Relaxed surfaces of Sc5Se8 (C2/m)

Miller indices refer to the conventional cell with roughly a = 12.5 Å, b = 7.6 Å, c = 9.0 Å, beta = 133.0°. A slab's termination, or an adsorbate's site, needn't be the most stable one. Unless it was free, the lattice is the bulk crystal's, which may come from another functional.

A (31-2) slab (15 Sc and 24 Se atoms), relaxed in PBEsol:
39
Lattice="7.5476 0 0 -1.9476 11.7061 0 0 0 25.223" pbc="T T F"
Se 0.032 1.991 7.019
Se 5.643 11.193 7.309
Se 1.864 11.112 7.47
Sc 2.068 1.06 8.346
Se 3.821 3.047 8.34
Sc 5.554 1.045 8.353
Se -0.052 8.261 9.125
Se 3.746 8.078 9.181
Sc 3.823 5.421 9.378
Sc 5.643 9.956 9.766
Sc 1.817 9.908 9.884
Se 5.69 0.001 10.687
Se 1.883 0.058 10.695
Se 1.863 5.496 10.971
Se 5.607 5.516 11.145
Sc 0.001 7.378 11.586
Sc 3.677 7.425 11.872
Se 1.801 9.077 12.374
Se 5.652 9.072 12.365
Sc 0 0 12.612
Se 3.799 2.629 12.849
Se -0.052 2.634 12.858
Sc 1.923 4.281 13.351
Sc 5.599 4.328 13.637
Se -0.007 6.19 14.078
Se 3.737 6.211 14.252
Se 3.717 11.648 14.528
Se -0.09 11.705 14.536
Sc 3.783 1.798 15.339
Sc -0.043 1.75 15.457
Sc 1.777 6.285 15.845
Se 1.854 3.628 16.042
Se 5.652 3.445 16.098
Se 1.779 8.659 16.883
Sc 3.532 10.646 16.877
Sc 0.046 10.661 16.87
Se 3.736 0.594 17.753
Se -0.043 0.513 17.914
Se 5.568 9.715 18.204

A (33-2) slab (25 Sc and 40 Se atoms), relaxed in PBEsol:
65
Lattice="7.3338 0 0 -1.6624 19.8828 0 0 0 27.5127" pbc="T T F"
Se 3.652 2.936 7.707
Se -0.187 18.441 8.031
Sc 3.11 0.55 8.212
Se 3.412 18.932 8.753
Se 0.601 14.442 9.261
Sc 1.717 16.801 9.285
Se 4.046 15.618 9.547
Se 3.633 5.916 9.724
Sc -1.606 19.733 9.781
Sc 2.915 13.343 9.959
Sc 3.71 3.236 10.198
Se 1.596 11.043 10.169
Se 5.087 11.913 10.514
Se 2.258 1.102 10.63
Se 5.933 1.935 10.808
Sc 3.666 9.757 11.156
Sc 0.102 12.907 11.329
Se 2.445 7.2 11.36
Sc 2.807 19.573 11.425
Se 5.957 8.488 11.514
Se 1.495 17.378 11.736
Se 5.227 18.34 11.818
Sc 4.915 6.227 12.124
Sc 3.786 16.085 12.154
Se 2.407 13.841 12.504
Se 6.075 14.814 12.731
Se 3.457 3.92 12.776
Se -0.257 4.872 12.847
Sc 4.638 12.569 13.151
Sc 5.733 2.609 13.462
Se 3.369 10.313 13.588
Se -0.263 11.39 13.575
Sc 2.05 5.885 13.756
Se 4.364 0.38 13.938
Se 0.732 1.457 13.924
Sc 5.701 9.161 14.05
Sc 5.134 19.084 14.362
Se 4.358 6.897 14.666
Se 0.643 7.85 14.737
Se 3.697 16.838 14.781
Se 0.031 17.812 15.008
Sc 6.52 5.542 15.389
Sc 5.986 15.568 15.358
Se 4.545 13.313 15.694
Se 0.944 14.274 15.776
Se 5.478 3.282 15.998
Sc -0.369 12.079 16.088
Se 1.656 4.569 16.153
Sc 2.337 18.745 16.184
Sc 0.435 2.012 16.357
Se 5.501 9.834 16.705
Se 1.843 10.668 16.883
Se 4.685 19.739 16.999
Se 2.504 0.726 17.344
Sc 0.391 8.533 17.315
Sc -0.476 18.309 17.553
Sc 4.045 11.919 17.731
Se 0.468 5.853 17.789
Se 5.726 16.034 17.965
Sc 0.721 14.851 18.228
Se 1.837 17.21 18.251
Se -0.973 12.72 18.759
Sc 0.991 11.22 19.301
Se 2.626 13.211 19.482
Se 0.449 8.834 19.806

A (40-1) slab (40 Sc and 64 Se atoms), relaxed in PBEsol:
104
Lattice="14.8829 0 0 3.8503 14.6421 0 0 0 26.2974" pbc="T T F"
Se 16.098 5.588 7.83
Se 17.06 9.159 7.824
Se 15.099 1.846 7.871
Se 18.037 12.934 7.863
Se 7.873 5.739 8.202
Se 9.804 13.105 8.195
Se 6.858 2.116 8.406
Se 6.482 10.025 8.4
Sc 2.059 3.368 8.796
Sc 3.907 10.716 8.839
Sc 3.062 6.993 8.954
Sc 5.001 14.367 8.995
Sc 10.094 5.205 9.056
Sc 11.997 12.466 9.052
Se 13.626 8.157 9.216
Se 11.705 0.836 9.264
Se 12.615 4.484 9.421
Se 14.543 11.856 9.413
Se 3.306 1.14 9.777
Se 4.24 4.708 9.772
Sc 5.842 0.392 9.865
Sc 6.819 4.115 9.868
Se 5.421 8.455 9.861
Se 6.336 11.919 9.857
Sc 14.778 5.988 10.115
Sc 15.698 9.483 10.104
Sc 13.787 2.157 10.175
Sc 16.717 13.298 10.163
Se 9.375 3.427 10.81
Se 10.318 7.003 10.842
Se 11.306 10.788 10.836
Se 12.25 14.369 10.806
Se 15.822 3.677 11.136
Se 1.934 7.338 11.153
Se 17.72 10.985 11.19
Se 3.865 14.618 11.205
Sc 10.596 1.125 11.509
Sc 12.436 8.473 11.47
Sc 3.426 3.02 11.705
Sc 5.326 10.336 11.86
Sc 13.475 12.083 11.949
Sc 11.568 4.812 11.957
Se 7.014 5.958 12.131
Se 8.949 13.328 12.127
Se 6.058 2.322 12.156
Se 7.916 9.658 12.386
Se 12.581 2.487 12.635
Se 13.629 6.269 12.59
Se 14.552 9.806 12.587
Se 15.497 13.605 12.633
Sc 8.147 3.844 13.15
Sc 10.047 11.073 13.147
Sc 10.978 14.609 13.148
Sc 9.078 7.379 13.15
Se 2.694 1.324 13.663
Se 3.628 4.848 13.665
Se 4.573 8.647 13.711
Se 5.496 12.184 13.708
Se 11.209 8.795 13.911
Se 9.216 1.489 14.142
Se 10.175 5.124 14.17
Se 12.111 12.495 14.167
Sc 5.65 6.37 14.349
Sc 7.557 13.64 14.34
Sc 13.799 8.117 14.437
Sc 11.848 0.791 14.593
Sc 4.678 2.685 14.788
Sc 6.689 9.98 14.827
Se 15.26 3.835 15.092
Se 16.288 7.468 15.107
Se 17.19 11.115 15.145
Se 14.335 0.133 15.161
Se 5.899 0.384 15.487
Se 6.875 4.083 15.491
Se 7.819 7.665 15.461
Se 8.806 11.449 15.456
Sc 1.487 1.654 16.123
Sc 2.407 5.155 16.134
Sc 3.426 8.97 16.193
Sc 4.346 12.465 16.182
Sc 9.432 3.419 16.432
Se 12.789 6.534 16.44
Se 13.703 9.998 16.437
Sc 12.306 14.338 16.43
Se 11.969 2.67 16.521
Se 14.884 13.744 16.525
Se 4.582 6.597 16.885
Se 6.51 13.969 16.877
Se 3.569 2.975 17.034
Se 5.499 10.296 17.082
Sc 7.128 5.987 17.246
Sc 9.03 13.248 17.242
Sc 14.124 4.086 17.303
Sc 16.063 11.46 17.344
Sc 13.215 0.442 17.502
Sc 15.218 7.737 17.459
Se 8.416 1.695 17.891
Se 12.643 8.428 17.897
Se 9.32 5.347 18.103
Se 11.252 12.714 18.095
Se 15.058 1.964 18.427
Se 15.971 5.518 18.434
Se 16.947 9.294 18.474
Se 17.909 12.865 18.468

A (11-1) slab (10 Sc and 16 Se atoms), relaxed in PBEsol:
26
Lattice="7.3338 0 0 -1.8564 7.3158 0 0 0 24.0996" pbc="T T F"
Se 0.43 2 7.381
Se -0.476 5.867 7.356
Sc 2.753 0.787 7.772
Se 3.916 3.09 7.923
Sc 1.558 4.3 7.976
Se 3.047 6.578 7.969
Sc 5.402 7.315 9.021
Se 2.253 0.648 10.353
Se 1.338 4.227 10.5
Sc 3.66 2.948 10.567
Se 5.029 5.26 10.746
Sc 2.597 6.504 10.709
Se 5.902 1.487 10.831
Se 3.482 2.904 13.268
Sc 4.931 5.203 13.39
Se 2.499 6.446 13.353
Sc 5.724 1.443 13.533
Se 0.712 0.164 13.6
Se -0.203 3.742 13.747
Sc 2.125 4.392 15.079
Sc 0.493 0.091 16.123
Se 4.481 5.129 16.13
Se 5.468 1.3 16.177
Sc -0.703 3.604 16.328
Se 1.621 2.39 16.718
Se 0.67 5.839 16.744

A (011) slab (25 Sc and 40 Se atoms), relaxed in PBEsol:
65
Lattice="11.7465 0 0 -5.1493 10.6916 0 0 0 27.9867" pbc="T T F"
Se 1.685 8.32 7.446
Se 6.775 7.534 7.717
Se 6.963 5.203 8.22
Sc 4.123 8.131 8.164
Se -1.158 10.006 8.654
Se 0.162 5.056 8.891
Sc -0.17 7.633 9.24
Sc 1.379 10.367 9.197
Sc -2.313 4.882 9.311
Se 4.073 10.38 9.39
Se 0.881 1.537 9.805
Se 4.027 6.548 10.066
Sc 6.637 6.863 10.349
Sc 3.43 1.217 10.425
Se 6.031 1.745 10.605
Se -2.429 7.048 10.633
Se 9.556 3.225 11.199
Se 1.133 8.64 11.218
Sc 0.585 3.713 11.334
Sc 10.738 0.809 11.404
Sc 3.755 8.669 11.594
Se 6.447 9.017 11.82
Se 3.193 3.564 11.897
Se 6.657 5.29 12.436
Se -1.834 10.433 12.475
Sc 5.937 0.127 12.74
Sc -2.437 5.386 12.898
Se 8.606 0.159 13.083
Se 0.155 5.609 13.094
Se 0.235 1.892 13.463
Se 3.654 7.107 13.68
Sc 2.842 1.821 13.932
Sc 4.607 4.671 13.993
Sc 6.373 7.522 14.055
Se 5.561 2.236 14.306
Se -2.767 7.45 14.524
Se 9.06 3.733 14.893
Se 0.609 9.184 14.903
Sc -0.095 3.956 15.089
Sc 3.278 9.215 15.247
Se 5.9 9.601 15.512
Se 2.558 4.053 15.551
Se 6.022 5.779 16.09
Se 2.768 0.325 16.167
Sc 5.46 0.674 16.393
Sc -1.523 8.534 16.582
Sc 8.63 5.63 16.653
Se 8.082 0.703 16.769
Se -0.341 6.118 16.787
Se -0.102 2.294 17.353
Se 3.184 7.598 17.382
Sc 2.578 2.48 17.637
Sc 5.785 8.125 17.562
Se 5.188 2.795 17.921
Se -3.413 7.806 18.181
Se -0.007 9.654 18.597
Sc 9.385 1.709 18.746
Sc -0.219 4.46 18.676
Sc 2.687 9.667 18.789
Se 9.053 4.286 19.096
Se 5.224 10.028 19.332
Sc 5.092 1.211 19.823
Se 2.252 4.14 19.767
Se 2.44 1.809 20.27
Se 7.53 1.023 20.541

A (21-1) slab (25 Sc and 40 Se atoms), relaxed in PBEsol:
65
Lattice="11.7465 0 0 4.6075 10.936 0 0 0 27.1421" pbc="T T F"
Se 2.838 3.553 7.118
Se 9.778 3.591 7.446
Se 3.225 1.301 7.83
Sc 12.128 4.275 8.147
Se 10.453 0.139 8.617
Se 11.496 6.635 8.63
Se 6.282 5.368 8.744
Sc 8.923 5.745 8.68
Sc 4.813 3.184 8.927
Sc 1.03 0.802 9.352
Se 8.548 8.181 9.589
Sc 9.638 2.364 9.85
Se 6.936 2.001 9.943
Se 3.484 7.366 9.907
Sc 6.061 7.638 10.217
Se 12.233 3.033 10.334
Sc 14.732 9.705 10.89
Sc 10.584 7.182 11.044
Se 9.257 4.767 11.075
Se 12.089 9.366 11.123
Se 3.924 3.88 11.168
Se 5.751 10.1 11.286
Sc 6.665 4.348 11.366
Se 9.737 1.144 12.218
Sc 3.543 6.3 12.339
Se 4.458 0.307 12.354
Sc 7.051 0.744 12.402
Se 12.632 5.95 12.425
Se 6.186 6.613 12.504
Sc 4.008 2.575 13.506
Se 9.648 7.842 13.481
Se 14.969 8.692 13.456
Sc 0 0 13.571
Sc 12.346 8.361 13.636
Se 1.385 2.244 13.686
Se 6.705 3.094 13.661
Se 10.168 4.323 14.638
Se 3.722 4.986 14.717
Sc 9.303 10.192 14.74
Sc 12.811 4.636 14.803
Se 11.896 10.629 14.788
Se 6.617 9.792 14.924
Sc 9.689 6.589 15.777
Se 10.603 0.837 15.856
Se 4.265 1.57 16.019
Se 12.43 7.056 15.974
Sc 5.77 3.754 16.098
Se 7.097 6.169 16.067
Sc 1.622 1.231 16.252
Se 4.121 7.903 16.808
Sc 10.293 3.299 16.925
Se 12.87 3.57 17.235
Se 9.418 8.935 17.199
Sc 6.716 8.572 17.292
Se 7.806 2.755 17.553
Sc 15.324 10.134 17.79
Sc 11.541 7.752 18.215
Se 10.072 5.568 18.398
Se 4.858 4.301 18.512
Sc 7.431 5.191 18.463
Se 5.901 10.797 18.525
Sc 4.226 6.661 18.996
Se 13.129 9.635 19.312
Se 6.576 7.345 19.696
Se 13.516 7.383 20.024

A (001) slab (10 Sc and 16 Se atoms), relaxed in PBEsol with the first 9 atoms held:
26
Lattice="7.3338 0 0 -3.4269 6.4839 0 0 0 26.9571" pbc="T T F"
Sc 3.481 0.021 11.826
Sc 5.515 3.396 11.826
Se 0.465 4.139 12.895
Se 5.738 0.962 12.978
Se 2.11 0.865 13.979
Se 4.128 4.214 13.979
Sc -0.774 4.885 15.043
Sc 7.14 0.117 15.09
Sc 4.292 1.833 15.137
Se 2.135 1.081 7.443
Se 3.949 4.091 7.443
Sc 4.446 1.74 8.523
Sc -1.402 5.264 8.701
Sc 1.817 3.324 8.776
Se -0.646 2.715 9.445
Se 1.205 5.786 9.445
Se 3.217 2.481 10.772
Se -2.345 5.832 10.946
Se -0.602 2.494 16.239
Se 1.42 5.85 16.239
Se -2.275 5.79 17.226
Se 2.962 2.634 17.558
Sc -1.791 3.482 18.298
Sc -0.009 6.44 18.298
Se 3.838 2.107 19.732
Se 0.019 4.408 19.731

A (22-1) slab (20 Sc and 32 Se atoms), relaxed in PBEsol:
52
Lattice="7.3338 0 0 0.194 13.0585 0 0 0 29.5098" pbc="T T F"
Se 3.621 2.565 7.485
Sc 3.148 0.31 8.432
Se 1.736 11.341 8.631
Se 3.735 5.992 9.043
Se 5.328 11.966 9.198
Sc 3.751 3.348 9.872
Sc 3.715 9.973 10.049
Sc 0.312 12.924 10.146
Se 2.467 7.461 10.45
Se 5.976 8.82 10.618
Se 2.296 1.29 10.701
Se 5.936 2.078 10.71
Sc 4.913 6.609 11.422
Sc 4.672 13.049 11.725
Se 3.455 4.416 12.275
Se 7.065 5.383 12.275
Se 3.358 10.889 12.355
Se 7.075 11.902 12.379
Sc 2.024 6.476 13.08
Sc 5.667 9.731 13.095
Sc 5.727 3.232 13.215
Se 4.307 7.599 13.847
Se 0.63 8.6 13.934
Se 0.655 2.151 13.951
Se 4.326 1.09 14.065
Sc 6.78 0.043 14.75
Sc 6.511 6.399 14.76
Se 1.631 5.352 15.445
Se 5.302 4.291 15.559
Se 5.522 10.901 15.576
Se 1.845 11.901 15.663
Sc 0.23 3.21 16.295
Sc 0.484 9.77 16.415
Sc 4.127 13.024 16.43
Se 6.41 7.599 17.131
Se 6.226 1.06 17.235
Se 2.502 2.026 17.235
Se 2.793 8.612 17.155
Sc 1.479 6.451 17.785
Sc 1.238 12.891 18.088
Se 7.355 4.364 18.8
Se 3.661 5.153 18.809
Se 0.176 10.681 18.892
Se 3.684 12.039 19.06
Sc 5.839 6.577 19.364
Sc 2.436 9.527 19.46
Sc 2.207 3.095 19.638
Se 0.823 7.535 20.312
Se 2.222 0.451 20.467
Se 4.415 8.159 20.879
Sc 2.809 6.132 21.078
Se 2.337 3.877 22.024

A (11-3) slab (25 Sc and 40 Se atoms), relaxed in PBEsol:
65
Lattice="7.3338 0 0 -2.3364 17.5294 0 0 0 29.109" pbc="T T F"
Se -0.82 7.203 7.793
Se 4.654 14.037 8.19
Se 3.092 5.654 8.35
Sc 1.218 7.011 9.364
Sc 3.15 15.652 9.417
Se 5.028 3.039 9.554
Sc 5.368 5.629 9.711
Se 1.06 17.143 9.731
Se 5.751 8.324 9.762
Sc 2.74 3.983 10.405
Sc 4.855 12.981 10.431
Se 4.661 17.258 10.75
Se 0.429 5.197 11.003
Se 2.21 8.7 10.951
Se 2.68 13.944 11.254
Sc 4.865 1.197 11.417
Sc -0.074 9.507 11.79
Se -0.836 14.372 11.853
Se 4.066 5.556 12.05
Sc -0.257 17.02 11.953
Se 2.414 2.139 12.217
Se 5.03 10.939 12.161
Sc 1.82 6.759 12.824
Sc 4.123 15.5 12.811
Se 6.116 2.586 13.238
Se 1.292 11.219 13.278
Se 1.957 16.83 13.42
Se -0.49 7.803 13.584
Sc -0.871 12.629 13.855
Sc 3.85 3.639 14.014
Se -1.677 17.031 14.346
Se 3.205 8.375 14.444
Sc 3.621 10.989 14.554
Se 4.037 13.604 14.665
Se 1.585 4.948 14.763
Sc 5.728 0.81 15.095
Sc 0.78 9.349 15.254
Se 0.398 14.175 15.525
Se 5.285 5.149 15.689
Se -1.384 10.76 15.831
Se 3.462 1.863 15.871
Sc 3.119 6.479 16.298
Sc -1.912 15.22 16.285
Se -0.169 2.311 16.892
Se 2.212 11.04 16.948
Se 3.176 16.422 17.059
Sc 0.165 4.959 17.156
Se 0.744 7.607 17.256
Sc -0.018 12.471 17.319
Sc 4.713 3.252 17.692
Se 4.562 8.034 17.855
Se -0.521 16.782 18.106
Se 5.032 13.279 18.158
Se 2.581 4.721 18.359
Sc 6.838 0.466 18.704
Sc 2.387 8.998 18.678
Se 1.491 13.655 19.347
Se 6.182 4.836 19.378
Sc 1.874 16.35 19.398
Se 4.55 1.41 19.555
Sc 4.091 6.327 19.692
Sc -1.31 14.968 19.745
Se 4.149 16.325 20.759
Se 2.588 7.941 20.919
Se 0.728 14.776 21.316
